Relaxed surfaces of K2In2Sb3 (P21/c)

Miller indices refer to the conventional cell with roughly a = 15.3 Å, b = 7.5 Å, c = 16.8 Å, beta = 90.5°. A slab's termination, or an adsorbate's site, needn't be the most stable one. Unless it was free, the lattice is the bulk crystal's, which may come from another functional.

A (110) slab (48 In, 48 K and 72 Sb atoms), relaxed in r2SCAN+rVV10 with the first 54 atoms held:
168
Lattice="16.741 0 0 0.1396 17.1062 0 0 0 37.5389" pbc="T T F"
Sb 2.637 2.067 15.453
In 2.764 4.931 15.624
Sb 13.806 6.053 15.613
Sb 11.445 14.619 15.606
Sb 2.865 10.013 15.793
In 11.135 5.134 16.035
Sb 9.87 7.822 16.098
K 16.642 8.154 16.111
K 6.534 9.277 16.145
In 4.631 12.213 16.198
In 13.001 12.457 16.693
K 0.505 16.815 16.761
Sb 6.791 16.689 16.945
Sb 15.382 13.925 17.304
In 4.336 1.178 17.598
K 8.609 13.734 17.575
In 12.706 1.281 17.807
K 15.032 3.96 18.01
K 8.006 5.63 18.057
Sb 1.719 5.853 18.07
Sb 13.887 7.326 18.191
In 2.928 8.502 18.221
Sb 11.365 15.887 18.187
Sb 11.008 3.523 18.41
In 11.299 8.591 18.402
K 1.976 13.077 18.487
Sb 11.236 11.437 18.683
Sb 5.645 12.348 18.856
Sb 5.733 3.156 19.129
K 14.905 10.709 19.052
In 5.582 15.194 19.137
In 13.952 15.283 19.318
Sb 2.994 16.459 19.348
Sb 5.516 7.898 19.352
Sb 15.022 0.826 19.469
K 8.735 1.049 19.482
K 1.709 2.719 19.529
In 4.035 5.398 19.732
In 12.405 5.501 19.941
K 8.272 10.051 19.964
Sb 1.499 9.86 20.235
Sb 10.09 7.096 20.594
K 16.376 6.97 20.778
In 3.879 11.329 20.846
In 12.25 11.572 21.341
K 10.346 14.508 21.393
K 0.239 15.632 21.428
Sb 7.011 15.963 21.441
In 5.606 1.545 21.504
Sb 14.016 13.772 21.746
Sb 2.935 0.626 21.926
In 13.977 1.748 21.915
Sb 5.436 9.166 21.933
Sb 14.104 4.612 22.086
Sb 14.2 7.316 7.902
K 10.532 7.786 7.922
Sb 14.062 15.218 8.376
In 12.767 5.091 8.484
K 10.265 14.556 8.585
Sb 14.091 2.607 8.799
Sb 11.367 11.208 8.917
In 13.88 12.51 8.931
Sb 10.032 4.424 9.113
K 16.725 4.911 9.242
In 11.513 2.052 9.74
In 13.153 9.089 9.817
Sb 6.714 13.167 9.834
K 0.398 13.788 9.899
Sb 15.485 10.639 10.48
K 8.567 10.428 10.901
Sb 1.912 2.329 10.982
In 12.997 15.063 10.987
K 15.262 0.558 11.154
K 8.006 2.389 11.18
In 5.048 14.841 11.153
Sb 13.926 3.896 11.417
K 2.174 9.833 11.436
Sb 11.425 12.558 11.458
In 11.256 5.243 11.608
Sb 11.012 0.067 11.666
Sb 11.319 8.082 11.825
Sb 5.518 9.01 11.793
In 2.767 4.778 11.899
K 14.911 7.361 12.238
In 5.612 11.796 12.214
Sb 3.036 13.263 12.52
K 8.755 14.691 12.509
Sb 5.495 4.574 12.594
In 14.041 11.942 12.558
Sb 6.065 17.037 12.554
Sb 15.213 14.607 12.759
In 4.03 2.031 12.935
K 1.876 16.567 12.922
K 8.161 6.829 13.048
In 12.388 2.1 13.217
Sb 1.492 6.678 13.424
Sb 10.091 3.749 13.795
K 16.454 3.596 13.927
In 4.012 8.093 13.967
In 12.238 8.22 14.538
K 0.3 12.259 14.631
Sb 6.991 12.581 14.627
K 10.34 11.185 14.687
In 5.789 15.246 14.784
Sb 14.018 10.417 14.972
Sb 5.417 5.845 15.168
Sb 3.085 14.409 15.167
In 14.113 15.505 15.167
Sb 14.122 1.266 15.317
K 6.637 2.656 15.349
K 9.957 0.633 15.389
K 10.104 4.023 22.19
Sb 2.619 5.414 22.222
K 6.784 6.046 22.15
Sb 11.324 0.834 22.371
In 2.767 8.28 22.372
Sb 13.796 9.376 22.372
Sb 2.862 13.368 22.567
In 11.091 8.54 22.755
Sb 9.89 11.204 22.912
K 16.581 11.526 22.908
K 6.541 12.6 22.852
In 4.642 15.566 23.001
K 0.287 3.084 23.612
In 12.868 15.693 23.572
Sb 6.65 2.93 23.744
Sb 15.249 0.001 24.115
In 4.353 4.579 24.322
K 8.719 16.956 24.491
In 12.711 4.648 24.604
K 15.005 7.218 24.617
Sb 1.667 9.178 24.78
Sb 11.246 2.105 24.944
Sb 10.816 6.748 24.985
K 8.125 9.094 25.03
Sb 13.845 10.523 25.019
In 2.84 11.844 24.981
In 11.269 11.989 25.325
K 1.97 16.425 25.3
In 13.974 1.901 25.64
Sb 11.363 14.776 25.746
Sb 5.561 15.703 25.714
In 5.485 1.436 25.931
Sb 5.729 6.613 25.873
Sb 2.815 2.783 26.122
Sb 5.456 11.227 26.081
K 14.707 13.953 26.102
K 8.735 4.29 26.359
K 1.479 6.121 26.385
In 11.833 8.945 26.386
Sb 14.829 4.35 26.557
In 3.884 8.723 26.552
K 8.314 13.357 26.638
Sb 1.396 13.147 27.059
K 16.482 9.997 27.64
Sb 10.167 10.618 27.705
In 3.727 14.696 27.722
In 5.228 4.628 27.799
K 0.016 1.768 28.297
Sb 6.709 2.255 28.426
In 3 11.275 28.608
Sb 5.514 12.578 28.622
Sb 2.65 4.073 28.739
K 6.615 9.229 28.954
In 3.974 1.588 29.055
Sb 2.818 8.567 29.163
K 6.348 15.999 29.617
Sb 2.681 16.469 29.637

A (11-1) slab (32 In, 32 K and 48 Sb atoms), relaxed in r2SCAN+rVV10 with the first 56 atoms held:
112
Lattice="17.1067 0 0 -3.4761 18.0362 0 0 0 30.2583" pbc="T T F"
K 0.607 1.874 12.042
Sb 9.204 10.631 12.103
In 1.748 6.237 12.403
In 9.086 4.315 12.473
Sb 9.668 15.144 12.532
K 14.402 7.416 12.601
In -1.385 13.951 12.601
Sb 10.574 1.891 12.797
Sb 11.236 6.182 12.888
K 6.277 16.385 12.957
Sb -0.949 16.725 13.27
K 7.777 7.547 13.406
Sb 1.127 12.74 13.502
In 1.71 15.568 13.576
In 8.424 12.815 13.704
Sb 2.689 3.927 13.796
Sb 13.494 12.587 13.805
K 13.479 0.389 13.992
K 3.303 9.973 13.965
Sb 5.579 12.841 13.997
Sb 0.363 8.029 14.073
Sb 15.018 3.73 14.207
In 4.856 5.781 14.179
In 12.153 3.89 14.327
K 4.813 1.128 14.394
Sb 7.07 4.009 14.461
K 11.411 9.657 14.613
In 11.505 14.443 14.705
In 15.893 6.117 15.553
K -1.12 10.903 15.645
Sb 3.221 16.551 15.797
K 8.954 1.396 15.864
In -1.862 16.67 15.932
In 5.435 14.779 16.079
Sb 12.38 16.829 16.051
Sb 9.928 12.531 16.185
K 0.288 2.134 16.267
Sb 4.713 7.719 16.261
K 6.988 10.587 16.294
Sb 13.904 7.973 16.454
Sb 7.602 16.633 16.462
In 1.867 7.745 16.555
In 8.581 4.992 16.683
Sb 9.164 7.82 16.756
K 2.514 13.013 16.852
Sb 11.24 3.835 16.989
K 4.014 4.175 17.301
Sb -0.945 14.378 17.37
Sb 3.193 0.633 17.462
Sb 0.624 5.416 17.727
In 11.676 6.609 17.657
K 12.996 13.144 17.657
In 1.205 16.245 17.785
In 8.543 14.323 17.855
K 13.16 0.65 18.216
Sb 1.087 9.929 18.155
Sb 4.158 4.869 7.526
K 2.587 7.755 8.774
Sb 6.27 13.913 9.186
In 2.302 4.147 9.358
K 8.669 16.952 9.478
K 10.052 7.756 9.785
Sb -1.563 14.129 9.752
Sb 8.132 4.964 9.922
K -0.062 17.571 9.885
Sb 10.903 14.253 10.041
In 5.36 5.157 10.121
Sb 0.057 5.698 10.175
In 8.473 12.808 10.278
In 1.162 14.165 10.264
Sb 14.763 1.346 10.411
Sb 12.564 5.384 10.467
K 7.27 1.742 10.69
K 5.791 10.459 10.677
In 12.35 2.591 10.817
K -0.86 10.84 10.931
Sb 2.426 11.773 11.121
Sb 3.053 16.161 11.119
In 15.102 4.099 11.332
Sb 3.875 2.879 11.418
In 4.583 13.726 11.421
K 13.072 16.234 11.733
Sb 4.413 7.345 11.806
In 11.58 12.22 11.827
In -1.289 8.34 18.432
K 14.326 4.326 18.525
Sb 5.878 13.215 18.452
In 5.708 6.834 18.837
Sb 6.416 17.681 18.841
In 12.296 16.461 18.926
Sb 7.239 4.399 19.14
Sb 7.865 8.787 19.138
K 11.152 9.72 19.328
In -2.059 17.969 19.441
K 6.497 0.782 19.569
K 4.501 10.101 19.581
Sb 16.111 1.177 19.848
Sb -2.273 15.176 19.791
In 9.13 6.395 19.994
In 1.818 7.752 19.981
Sb 10.234 14.862 20.083
In 4.931 15.403 20.137
Sb -0.612 6.307 20.217
Sb 2.159 15.596 20.336
K 10.353 2.989 20.373
Sb 11.855 6.431 20.507
K 0.239 12.804 20.473
K 1.622 3.608 20.781
In 7.989 16.413 20.9
Sb 4.021 6.647 21.073
K 7.705 12.805 21.484
Sb 6.133 15.691 22.732

A (11-1) slab (48 In, 48 K and 72 Sb atoms), relaxed in r2SCAN+rVV10 with the first 56 atoms held:
168
Lattice="17.1067 0 0 -3.4761 18.0362 0 0 0 36.5517" pbc="T T F"
In 15.893 6.117 15.553
K -1.12 10.903 15.645
Sb 3.221 16.551 15.797
K 8.954 1.396 15.864
In -1.862 16.67 15.932
In 5.435 14.779 16.079
Sb 12.38 16.829 16.051
Sb 9.928 12.531 16.185
K 0.288 2.134 16.267
Sb 4.713 7.719 16.261
K 6.988 10.587 16.294
Sb 13.904 7.973 16.454
Sb 7.602 16.633 16.462
In 1.867 7.745 16.555
In 8.581 4.992 16.683
Sb 9.164 7.82 16.756
K 2.514 13.013 16.852
Sb 11.24 3.835 16.989
K 4.014 4.175 17.301
Sb -0.945 14.378 17.37
Sb 3.193 0.633 17.462
Sb 0.624 5.416 17.727
In 11.676 6.609 17.657
K 12.996 13.144 17.657
In 1.205 16.245 17.785
In 8.543 14.323 17.855
K 13.16 0.65 18.216
Sb 1.087 9.929 18.155
K 14.374 4.398 18.335
Sb 5.865 13.154 18.397
In -1.591 8.76 18.697
In 5.747 6.839 18.766
Sb 6.328 17.667 18.825
K 11.063 9.94 18.894
In 12.382 16.475 18.895
Sb 7.235 4.414 19.09
Sb 7.897 8.706 19.182
K 6.413 0.873 19.251
Sb 16.294 1.213 19.563
K 4.437 10.071 19.699
Sb -2.212 15.264 19.795
In 1.847 0.056 19.869
In 5.085 15.339 19.997
Sb -0.65 6.45 20.09
Sb 10.154 15.111 20.098
K 10.14 2.913 20.285
K -0.036 12.497 20.258
Sb 2.239 15.365 20.29
Sb 14.13 10.553 20.367
Sb 11.679 6.254 20.501
In 1.517 8.305 20.473
In 8.814 6.414 20.62
K 1.474 3.651 20.688
Sb 3.731 6.533 20.755
K 8.072 12.18 20.907
In 8.165 16.967 20.998
Sb 4.169 4.065 7.687
K 2.73 7.222 8.45
Sb 6.274 14.016 9.144
In 2.19 3.85 9.538
K 8.694 16.945 9.453
Sb -1.568 14.225 9.64
K 10.112 7.733 9.715
Sb 8.004 5.07 9.81
K -0.119 17.743 9.821
Sb 10.963 14.249 10
In 5.239 4.972 10.212
Sb 0.099 5.638 10.207
In 8.475 12.901 10.234
In 1.138 14.252 10.249
K 7.139 1.789 10.336
Sb 14.761 1.332 10.376
Sb 12.56 5.329 10.443
K 5.739 10.526 10.633
In 12.325 2.54 10.858
K -0.921 10.934 11.006
Sb 2.393 11.862 11.133
Sb 3.023 16.264 11.107
In 15.096 4.051 11.292
In 4.544 13.815 11.347
K 13.089 16.368 11.528
Sb 3.788 2.841 11.685
Sb 4.365 7.315 11.701
Sb 9.207 10.633 11.887
In 11.578 12.264 11.864
In 8.995 4.367 12.301
K 0.5 1.923 12.391
In 1.739 6.29 12.453
In -1.44 14.135 12.476
Sb 9.741 15.134 12.493
K 14.527 7.216 12.622
Sb 10.448 1.881 12.761
Sb 11.233 6.227 12.835
K 6.243 16.406 12.942
K 7.756 7.479 13.231
Sb -0.987 16.834 13.285
Sb 1.05 12.83 13.486
In 1.681 15.673 13.551
In 8.394 12.781 13.731
Sb 13.594 12.581 13.778
K 13.509 0.437 13.886
K 3.276 9.899 13.908
Sb 5.552 12.88 13.906
Sb 2.608 4.023 14.026
In 4.859 5.795 14.128
Sb 0.333 8.082 14.113
Sb 14.986 3.748 14.191
In 12.11 3.959 14.308
K 4.893 1.187 14.444
Sb 7.101 4.046 14.445
K 11.378 9.592 14.575
In 11.558 14.44 14.728
In 12.5 8.644 21.824
K 12.681 13.492 21.976
Sb 3.327 1.001 22.107
K 5.535 3.86 22.108
In 15.425 1.089 22.244
Sb 12.548 1.3 22.361
Sb 6.619 15.001 22.439
In 2.093 17.289 22.423
Sb 7.82 1.025 22.525
Sb 1.4 10.204 22.646
K 3.676 13.184 22.644
K 14.025 4.611 22.666
In -1.442 10.303 22.821
Sb 10.465 10.503 22.773
In 5.271 7.411 23.001
Sb 5.902 10.254 23.066
Sb 7.938 6.25 23.267
K -0.804 15.605 23.321
K 0.709 6.678 23.61
Sb 12.825 16.857 23.717
Sb -0.02 3.167 23.79
K 9.531 15.868 23.93
Sb 14.318 7.95 24.058
In 8.392 8.949 24.076
In 5.213 16.794 24.099
K 9.928 3.124 24.161
In 1.432 0.681 24.251
In 12.48 10.82 24.687
Sb -2.255 12.45 24.665
Sb 6.64 2.206 24.866
Sb 2.587 15.768 24.851
K 10.969 6.715 25.023
In 2.408 9.269 25.205
In 12.439 0.996 25.26
Sb 3.929 6.82 25.444
Sb 4.559 11.221 25.419
K 7.873 12.149 25.546
In 15.209 2.508 25.694
K 1.213 12.558 25.919
Sb 11.499 17.754 26.109
K 3.289 3.259 26.216
Sb 12.774 3.715 26.175
In 5.189 0.075 26.34
In 5.814 8.831 26.303
In -1.523 10.182 26.318
Sb 6.853 17.446 26.345
Sb 13.095 8.835 26.552
K 7.071 5.341 26.731
Sb -1.053 18.014 26.741
K 13.947 15.351 26.836
Sb 8.52 8.859 26.912
In 8.238 1.198 27.013
K 15.364 6.139 27.099
Sb 0.678 9.068 27.407
K 4.222 15.862 28.102
Sb 6.259 0.982 28.865

A (10-2) slab (32 In, 32 K and 48 Sb atoms), relaxed in r2SCAN+rVV10:
112
Lattice="7.5583 0 0 0 34.8277 0 0 0 28.9044" pbc="T T F"
Sb 2.456 8.765 7.691
Sb 5.316 8.792 7.731
Sb 1.323 26.178 7.691
Sb 6.021 26.206 7.731
K 7.104 2.093 7.993
K 4.233 19.507 7.993
K 4.108 5.611 8.253
K 7.229 23.025 8.253
Sb 0.416 13.192 8.357
Sb 3.363 30.606 8.357
In 5.896 11.419 8.543
In 5.442 28.833 8.543
K 3.693 14.344 8.629
K 0.086 31.758 8.629
Sb 0.249 5.028 9.523
In 1.785 10.895 9.499
Sb 3.53 22.442 9.523
In 1.994 28.309 9.499
K 0.151 16.442 9.725
K 3.628 33.856 9.725
Sb 4.239 2.459 9.826
Sb 7.098 19.873 9.826
In 1.774 7.407 10.156
In 2.005 24.821 10.156
In 5.436 8.964 10.625
In 5.901 26.378 10.625
Sb 0.401 0.1 10.718
Sb 3.378 17.514 10.718
In 1.641 2.875 10.825
Sb 4.166 11.724 10.802
In 2.138 20.289 10.825
Sb 7.172 29.138 10.802
In 5.591 4.585 11.279
In 5.746 21.999 11.279
Sb 0.446 9.423 11.722
Sb 3.333 26.837 11.722
Sb 3.989 6.89 11.936
K 7.312 12.841 11.918
Sb 7.348 24.303 11.936
K 4.025 30.255 11.918
In 5.587 1.037 11.987
In 5.751 18.451 11.987
K 3.539 14.481 13.021
K 0.24 31.895 13.021
Sb 7.235 16.279 13.133
Sb 4.103 33.693 13.133
In 1.643 0.278 13.332
K 0.437 6.331 13.302
In 2.136 17.691 13.332
K 3.342 23.745 13.302
Sb 1.641 3.131 13.659
Sb 6.334 3.182 13.745
K 3.369 10.093 13.683
Sb 2.138 20.545 13.659
Sb 5.004 20.596 13.745
K 0.41 27.507 13.683
K 4.189 5.732 15.221
Sb 1.225 12.644 15.159
Sb 5.917 12.694 15.245
K 7.148 23.146 15.221
Sb 2.555 30.058 15.159
Sb 5.42 30.108 15.245
K 7.121 9.495 15.603
In 5.915 15.548 15.572
K 4.216 26.909 15.603
In 5.422 32.962 15.572
Sb 3.455 16.96 15.771
Sb 0.324 34.374 15.771
K 4.019 1.344 15.884
K 7.319 18.758 15.884
In 1.971 14.789 16.918
In 1.808 32.202 16.918
K 0.246 2.985 16.987
Sb 3.569 8.936 16.968
K 3.533 20.399 16.987
Sb 0.21 26.35 16.968
Sb 7.112 6.402 17.182
Sb 4.225 23.816 17.182
In 1.967 11.241 17.625
In 1.812 28.654 17.625
Sb 3.393 4.102 18.103
In 5.917 12.951 18.079
Sb 0.387 21.516 18.103
In 5.42 30.364 18.079
Sb 7.157 15.726 18.186
Sb 4.18 33.139 18.186
In 2.122 6.862 18.279
In 1.657 24.276 18.279
In 5.784 8.419 18.748
In 5.554 25.832 18.748
Sb 3.319 13.367 19.078
Sb 0.46 30.781 19.078
K 3.93 16.798 19.179
K 7.407 34.212 19.179
In 5.773 4.93 19.405
Sb 7.31 10.798 19.381
In 5.564 22.344 19.405
Sb 4.028 28.212 19.381
K 3.866 1.482 20.276
K 7.472 18.896 20.276
In 1.662 4.407 20.361
In 2.117 21.821 20.361
Sb 7.142 2.633 20.547
Sb 4.196 20.047 20.547
K 3.45 10.215 20.651
K 0.329 27.629 20.651
K 0.454 13.733 20.912
K 3.325 31.147 20.912
Sb 2.242 7.034 21.173
Sb 5.102 7.061 21.213
Sb 1.537 24.448 21.173
Sb 6.235 24.475 21.213

A (111) slab (32 In, 32 K and 48 Sb atoms), relaxed in r2SCAN+rVV10 with the first 46 atoms held:
112
Lattice="17.1067 0 0 3.2028 18.0867 0 0 0 28.7943" pbc="T T F"
Sb 7.806 13.226 12.132
K 12.294 0.869 12.21
Sb 3.066 12.905 12.243
In 15.103 13.14 12.329
In 5.294 14.723 12.328
K 5.559 10.416 12.393
Sb 6.029 4.125 12.486
Sb 1.251 3.698 12.645
K 13.667 9.737 12.638
Sb 12.257 12.954 12.558
In 15.493 3.73 12.841
Sb 9.735 17.296 12.826
K 3.628 1.119 13.013
Sb 10.41 3.721 13.021
In 5.088 6.753 13.093
Sb 16.347 15.627 13.108
Sb 14.576 6.376 13.403
K 19.703 16.782 13.379
Sb 7.766 7.969 13.517
Sb 16.607 11.208 13.913
In 8.196 5.19 14.051
K 17.741 7.462 14.056
In 18.184 13.612 14.181
In 8.389 15.206 14.153
K 12.956 16.223 14.278
Sb 14.58 1.837 14.714
K 11.116 6.996 14.725
K 9.193 11.09 14.728
Sb 5.73 16.249 14.739
K 7.354 1.864 15.175
In 11.921 2.881 15.3
In 2.126 4.475 15.272
K 2.568 10.625 15.397
In 12.114 12.897 15.402
Sb 3.702 6.878 15.54
Sb 12.544 10.117 15.936
Sb 5.734 11.71 16.049
K 0.607 1.304 16.073
Sb 3.963 2.459 16.345
In 15.222 11.334 16.36
Sb 9.9 14.365 16.432
K 16.682 16.968 16.44
Sb 10.574 0.791 16.627
In 4.817 14.357 16.612
K 6.643 8.35 16.815
Sb 19.059 14.389 16.808
K 2.553 7.689 7.614
Sb 0.93 4.762 8.192
K 12.55 13.52 8.645
K 10.667 4.673 8.864
Sb 7.177 9.553 9.041
K 5.797 13.142 9.102
In 15.557 5.214 9.316
Sb 15.899 12.866 9.512
In 5.676 7.384 9.579
Sb 12.892 16.983 9.633
K 3.829 3.851 9.817
Sb 9.133 14.136 9.755
K 16.97 1.615 9.875
In 15.217 15.629 9.872
Sb 7.207 5.012 10.035
Sb 13.824 3.336 10.316
Sb 5.14 16.729 10.282
Sb 11.417 7.672 10.353
In 18.273 14.048 10.558
K 9.982 10.803 10.669
Sb 17.657 16.772 10.724
In 1.21 5.911 10.839
In 8.642 7.568 10.804
In 7.854 16.454 10.753
K 17.926 10.342 10.894
K 8.182 1.7 10.987
Sb 15.82 7.441 11.048
Sb 3.324 7.849 11.096
In 11.277 15.363 11.312
In 12.391 5.443 11.782
Sb 8.048 5.065 16.925
Sb 14.355 14.021 16.86
In 5.221 5.025 17.174
Sb 17.158 5.173 17.15
In 15.039 3.219 17.251
Sb 12.57 4.809 17.345
K 8.163 17.211 17.422
In 7.914 12.674 17.673
K 14.592 7.66 17.864
In 9.071 2.689 18.191
Sb 16.912 10.268 18.353
Sb 4.487 10.648 18.379
K 12.156 16.386 18.491
In 19.067 12.136 18.642
Sb 2.629 1.342 18.707
In 12.478 1.597 18.735
In 11.681 10.637 18.652
In 2.01 4.085 18.828
K 2.291 7.858 18.801
Sb 8.887 10.353 18.841
K 10.433 7.286 18.891
Sb 15.153 1.032 19.032
Sb 6.493 14.747 19.112
Sb 13.134 13.164 19.32
In 5.068 2.483 19.565
Sb 11.217 3.915 19.701
K 16.479 14.226 19.72
K 3.377 16.414 19.731
Sb 7.358 1.071 19.778
Sb 4.395 5.241 19.935
In 14.667 10.815 19.981
In 4.713 12.895 20.106
Sb 12.815 9.023 20.769
K 9.737 12.972 20.839
K 7.789 4.435 20.969
Sb 19.369 13.243 21.246

A (111) slab (48 In, 48 K and 72 Sb atoms), relaxed in r2SCAN+rVV10 with the first 46 atoms held:
168
Lattice="17.1067 0 0 3.2028 18.0867 0 0 0 35.07" pbc="T T F"
K 7.354 1.864 15.175
In 11.921 2.881 15.3
In 2.126 4.475 15.272
K 2.568 10.625 15.397
In 12.114 12.897 15.402
Sb 3.702 6.878 15.54
Sb 12.544 10.117 15.936
Sb 5.734 11.71 16.049
K 0.607 1.304 16.073
Sb 3.963 2.459 16.345
In 15.222 11.334 16.36
Sb 9.9 14.365 16.432
K 16.682 16.968 16.44
Sb 10.574 0.791 16.627
In 4.817 14.357 16.612
K 6.643 8.35 16.815
Sb 19.059 14.389 16.808
Sb 8.052 5.133 16.895
Sb 14.281 13.962 16.967
In 15.016 3.364 17.125
In 5.207 4.947 17.124
K 14.751 7.671 17.06
Sb 17.243 5.181 17.21
K 8.016 17.218 17.243
Sb 12.503 4.861 17.321
In 7.884 12.762 17.647
In 9.086 2.757 18.082
Sb 4.467 10.659 18.408
Sb 16.833 10.338 18.519
K 12.157 16.388 18.486
In 11.763 10.573 18.605
In 19.061 12.155 18.604
K 2.219 7.848 18.668
Sb 2.689 1.558 18.762
Sb 8.918 10.387 18.834
Sb 15.018 1.131 18.92
K 10.328 7.17 18.914
In 12.153 1.162 19.117
Sb 6.396 14.729 19.102
Sb 7.07 1.154 19.297
K 3.491 16.638 19.288
In 1.748 4.186 19.369
Sb 13.007 13.06 19.383
Sb 11.236 3.809 19.679
K 16.363 14.215 19.655
Sb 4.426 5.402 19.793
K 2.597 7.759 7.646
Sb 0.921 4.857 8.192
K 12.631 13.469 8.726
K 10.638 4.611 8.894
Sb 7.169 9.477 8.929
K 5.811 13.181 9.128
In 15.569 5.294 9.351
Sb 16.037 12.896 9.476
In 5.647 7.342 9.583
Sb 12.981 17.004 9.609
K 16.956 1.708 9.84
K 3.788 3.792 9.81
Sb 9.161 14.116 9.797
In 15.316 15.651 9.887
Sb 7.161 4.959 10.019
Sb 11.409 7.684 10.214
Sb 5.176 16.835 10.228
Sb 13.82 3.411 10.329
In 18.364 14.081 10.646
In 8.639 7.515 10.688
In 7.877 16.455 10.726
Sb 17.771 16.817 10.706
K 9.879 10.78 10.754
In 1.234 5.895 10.888
K 18.007 10.343 10.924
K 8.198 1.714 11.004
Sb 15.862 7.471 11.14
Sb 3.35 7.815 11.157
In 11.312 15.434 11.276
In 12.393 5.542 11.762
K 12.191 0.896 12.085
K 5.656 10.356 12.238
In 15.147 13.089 12.244
Sb 7.767 13.267 12.17
Sb 3.216 12.926 12.268
In 5.285 14.922 12.323
Sb 5.988 4.09 12.487
K 13.522 9.675 12.506
Sb 12.317 13.046 12.508
Sb 1.192 3.66 12.659
In 15.421 3.758 12.85
Sb 9.746 17.312 12.789
K 3.553 1.087 13.018
Sb 10.465 3.771 12.98
Sb 16.44 15.672 13.052
In 5.159 6.738 13.178
Sb 7.819 7.932 13.413
Sb 14.558 6.412 13.474
K 19.744 16.982 13.46
Sb 16.602 11.238 13.896
In 8.222 5.161 14.037
K 17.72 7.446 14.144
In 18.237 13.59 14.207
In 8.387 15.229 14.202
K 12.965 16.212 14.328
Sb 14.561 1.82 14.693
K 11.114 6.991 14.75
Sb 5.739 16.288 14.786
K 9.16 11.004 14.892
Sb 13.308 8.649 20.087
In 4.857 2.627 20.356
In 5.076 12.622 20.45
In 14.847 11.053 20.484
K 9.601 13.611 20.583
K 14.169 5.099 20.68
Sb 2.43 13.706 20.99
Sb 14.455 17.353 20.954
K 7.84 4.413 21.08
K 5.909 8.43 21.159
In 8.606 0.304 21.548
In 15.795 1.962 21.522
K 7.17 17.385 21.506
K 16.33 8.084 21.661
In 8.82 10.297 21.723
Sb 17.43 4.318 21.815
Sb 2.423 9.161 22.142
Sb 9.259 7.519 22.29
K 17.465 16.509 22.374
In 11.888 8.727 22.507
Sb 3.7 17.954 22.61
Sb 6.592 11.782 22.7
K 13.409 14.403 22.689
In 18.627 11.774 22.858
Sb 10.404 16.298 22.863
Sb 11.091 11.43 23.112
Sb 15.759 11.813 23.087
Sb 4.669 2.494 23.218
K 3.409 5.82 23.219
In 1.825 2.436 23.422
In 11.712 0.596 23.523
Sb 13.769 2.603 23.459
Sb 9.242 2.204 23.627
K 4.823 14.65 23.661
In 4.564 10.089 23.884
K 11.263 5.035 24.308
In 5.724 0.109 24.445
Sb 13.605 7.661 24.504
Sb 18.305 8.102 24.518
K 8.862 13.798 24.724
In 15.75 9.53 24.88
In 8.389 8.106 25.001
Sb 19.529 16.839 24.992
In 12.315 17.079 24.974
In 15.756 1.502 25.089
K 16.124 5.328 25.121
Sb 5.589 7.841 25.182
K 7.146 4.734 25.261
Sb 3.161 12.17 25.34
Sb 14.991 16.503 25.317
Sb 9.908 10.61 25.596
In 4.892 17.963 25.794
Sb 7.865 1.311 25.969
K 13.235 11.693 25.979
K 17.127 13.763 26.043
Sb 7.19 16.553 25.984
Sb 1.039 2.635 26.199
In 11.421 8.235 26.209
In 18.515 10.282 26.326
K 6.4 10.676 26.917
Sb 9.543 6.505 27.105
K 4.413 1.804 27.238
Sb 16.082 10.509 27.53
